Relaxed crystal structures

Hf4NbN5 (R3m), relaxed in r2SCAN:
{"group": "R3m", "cell": {"a": 3.14, "c": 40.126}, "sites": [["Nb", "3a", 0, 0, 0], ["Hf", "3a", 0, 0, 0.401], ["Hf", "3a", 0, 0, 0.7996], ["Hf", "3a", 0, 0, 0.5347], ["Hf", "3a", 0, 0, 0.2655], ["N", "3a", 0, 0, 0.7007], ["N", "3a", 0, 0, 0.0978], ["N", "3a", 0, 0, 0.1678], ["N", "3a", 0, 0, 0.9002], ["N", "3a", 0, 0, 0.6335]]}

Hf5ZrN6 (C2/m), relaxed in r2SCAN:
{"group": "C2/m", "cell": {"a": 10.142, "b": 4.535, "c": 6.415, "beta": 108.43}, "sites": [["Hf", "2a", 0, 0, 0], ["Hf", "4i", 0.3353, 0, 0.1687], ["Hf", "4i", 0.3327, 0, 0.6653], ["Zr", "2c", 0, 0, 0.5], ["N", "2b", 0, 0.5, 0], ["N", "2d", 0, 0.5, 0.5], ["N", "4i", 0.1698, 0, 0.8391], ["N", "4i", 0.169, 0, 0.3302]]}
